Relaxed surfaces of CrSiV2Nb4O20 (P-4)

Miller indices refer to the conventional cell with roughly a = 9.3 Å, c = 4.0 Å. A slab's termination, or an adsorbate's site, needn't be the most stable one. Unless it was free, the lattice is the bulk crystal's, which may come from another functional.

A (001) slab (3 Cr, 12 Nb, 60 O, 3 Si and 6 V atoms), relaxed in r2SCAN+rVV10:
84
Lattice="9.3369 0 0 0 9.3369 0 0 0 28.7784" pbc="T T F"
O 6.98 2.399 7.217
O 2.357 6.937 7.217
Nb 6.923 2.454 8.904
Nb 2.414 6.883 8.904
O 5.443 1.112 9.196
O 8.609 3.52 9.215
O 0.728 5.817 9.215
O 3.894 8.225 9.196
O 8.244 0.757 9.277
O 5.759 3.926 9.279
O 3.578 5.411 9.279
O 1.092 8.58 9.277
Cr 0 0 10.216
V 4.668 0 10.177
V 0 4.668 10.195
Si 4.668 4.668 10.206
O 3.462 0.818 11.108
O 0.798 1.137 11.123
O 3.883 3.551 11.116
O 1.181 3.834 11.136
O 8.155 5.503 11.136
O 5.454 5.786 11.116
O 8.538 8.199 11.123
O 5.875 8.519 11.108
O 6.997 2.365 11.364
O 2.34 6.972 11.364
Nb 2.438 2.41 11.606
Nb 6.898 6.927 11.606
Nb 6.923 2.449 13.111
Nb 2.413 6.888 13.111
O 5.442 1.148 13.394
O 2.385 2.363 13.353
O 8.588 3.498 13.415
O 5.766 3.925 13.447
O 3.571 5.412 13.447
O 0.749 5.839 13.415
O 6.952 6.974 13.353
O 3.895 8.189 13.394
O 8.216 0.755 13.456
O 1.121 8.582 13.456
Cr 0 0 14.389
V 4.668 0 14.38
V 0 4.668 14.398
Si 4.668 4.668 14.389
O 0.755 1.121 15.322
O 3.925 3.571 15.332
O 5.412 5.766 15.332
O 8.582 8.216 15.322
O 3.498 0.749 15.363
O 6.974 2.385 15.425
O 1.148 3.895 15.385
O 8.189 5.442 15.385
O 2.363 6.952 15.425
O 5.839 8.588 15.363
Nb 2.449 2.413 15.667
Nb 6.888 6.923 15.667
Nb 6.927 2.438 17.172
Nb 2.41 6.898 17.172
O 2.365 2.34 17.414
O 6.972 6.997 17.414
O 5.503 1.181 17.642
O 3.834 8.155 17.642
O 8.199 0.798 17.655
O 8.519 3.462 17.67
O 5.786 3.883 17.662
O 3.551 5.454 17.662
O 0.818 5.875 17.67
O 1.137 8.538 17.655
Cr 0 0 18.563
V 4.668 0 18.584
V 0 4.668 18.601
Si 4.668 4.668 18.572
O 0.757 1.092 19.501
O 3.926 3.578 19.499
O 5.411 5.759 19.499
O 8.58 8.244 19.501
O 3.52 0.728 19.563
O 1.112 3.894 19.582
O 8.225 5.443 19.582
O 5.817 8.609 19.563
Nb 2.454 2.414 19.874
Nb 6.883 6.923 19.874
O 2.399 2.357 21.562
O 6.937 6.98 21.562

A (001) slab (5 Cr, 20 Nb, 100 O, 5 Si and 10 V atoms), relaxed in r2SCAN+rVV10 with the first 52 atoms held:
140
Lattice="9.3369 0 0 0 9.3369 0 0 0 36.8249" pbc="T T F"
O 3.46 0.724 15.343
O 0.723 1.15 15.311
O 3.94 3.536 15.3
O 5.397 5.801 15.3
O 8.613 8.187 15.311
O 5.877 8.613 15.343
O 6.998 2.349 15.437
O 1.186 3.925 15.352
O 8.151 5.412 15.352
O 2.338 6.988 15.437
Nb 2.441 2.407 15.588
Nb 6.896 6.93 15.588
Nb 6.93 2.441 17.213
Nb 2.407 6.896 17.213
O 5.412 1.186 17.449
O 2.349 2.338 17.365
O 6.988 6.998 17.365
O 3.925 8.151 17.449
O 8.187 0.723 17.491
O 8.613 3.46 17.459
O 5.801 3.94 17.501
O 3.536 5.397 17.501
O 0.724 5.877 17.459
O 1.15 8.613 17.491
Cr 0 0 18.412
V 4.668 0 18.411
V 0 4.668 18.414
Si 4.668 4.668 18.412
O 0.723 1.15 19.334
O 3.94 3.536 19.324
O 5.397 5.801 19.324
O 8.613 8.187 19.334
O 3.46 0.724 19.366
O 1.186 3.925 19.375
O 8.151 5.412 19.375
O 5.877 8.613 19.366
O 6.998 2.349 19.46
O 2.338 6.988 19.46
Nb 2.441 2.407 19.612
Nb 6.896 6.93 19.612
Nb 6.93 2.441 21.237
Nb 2.407 6.896 21.237
O 2.349 2.338 21.388
O 6.988 6.998 21.388
O 8.187 0.723 21.514
O 5.412 1.186 21.473
O 8.613 3.46 21.482
O 5.801 3.94 21.525
O 3.536 5.397 21.525
O 0.724 5.877 21.482
O 3.925 8.151 21.473
O 1.15 8.613 21.514
O 6.982 2.406 7.245
O 2.355 6.931 7.245
Nb 6.924 2.455 8.933
Nb 2.413 6.882 8.933
O 5.434 1.118 9.203
O 8.618 3.514 9.233
O 0.719 5.823 9.233
O 3.903 8.219 9.203
O 8.239 0.749 9.28
O 5.766 3.933 9.305
O 3.571 5.404 9.305
O 1.098 8.588 9.28
Cr 0 0 10.218
V 4.668 0 10.183
V 0 4.668 10.209
Si 4.668 4.668 10.228
O 3.451 0.813 11.106
O 0.793 1.147 11.12
O 3.889 3.541 11.132
O 1.194 3.84 11.142
O 8.143 5.497 11.142
O 5.448 5.796 11.132
O 8.544 8.19 11.12
O 5.886 8.524 11.106
O 7.001 2.35 11.397
O 2.336 6.987 11.397
Nb 2.436 2.407 11.602
Nb 6.901 6.93 11.602
Nb 6.928 2.443 13.151
Nb 2.409 6.894 13.151
O 8.199 0.722 13.449
O 5.41 1.167 13.395
O 2.371 2.349 13.352
O 8.615 3.478 13.407
O 0.721 5.859 13.407
O 6.965 6.988 13.352
O 3.927 8.17 13.395
O 1.138 8.615 13.449
O 5.788 3.942 13.455
O 3.549 5.395 13.455
Cr 0 0 14.385
V 4.668 0 14.381
V 0 4.668 14.385
Si 4.668 4.668 14.383
Cr 0 0 22.44
V 4.668 0 22.44
V 0 4.668 22.444
Si 4.668 4.668 22.442
O 3.478 0.721 23.418
O 0.722 1.138 23.376
O 3.942 3.549 23.37
O 1.167 3.927 23.429
O 8.17 5.41 23.429
O 5.395 5.788 23.37
O 8.615 8.199 23.376
O 5.859 8.615 23.418
O 6.988 2.371 23.473
O 2.349 6.965 23.473
Nb 2.443 2.409 23.674
Nb 6.894 6.928 23.674
Nb 6.93 2.436 25.223
Nb 2.407 6.901 25.223
O 2.35 2.336 25.428
O 6.987 7.001 25.428
O 8.19 0.793 25.705
O 5.497 1.194 25.683
O 8.524 3.451 25.719
O 5.796 3.889 25.693
O 3.541 5.448 25.693
O 0.813 5.886 25.719
O 3.84 8.143 25.683
O 1.147 8.544 25.705
Cr 0 0 26.607
V 4.668 0 26.616
V 0 4.668 26.642
Si 4.668 4.668 26.597
O 0.749 1.098 27.545
O 3.933 3.571 27.519
O 5.404 5.766 27.519
O 8.588 8.239 27.545
O 3.514 0.719 27.592
O 1.118 3.903 27.622
O 8.219 5.434 27.622
O 5.823 8.618 27.592
Nb 2.455 2.413 27.892
Nb 6.882 6.924 27.892
O 2.406 2.355 29.58
O 6.931 6.982 29.58
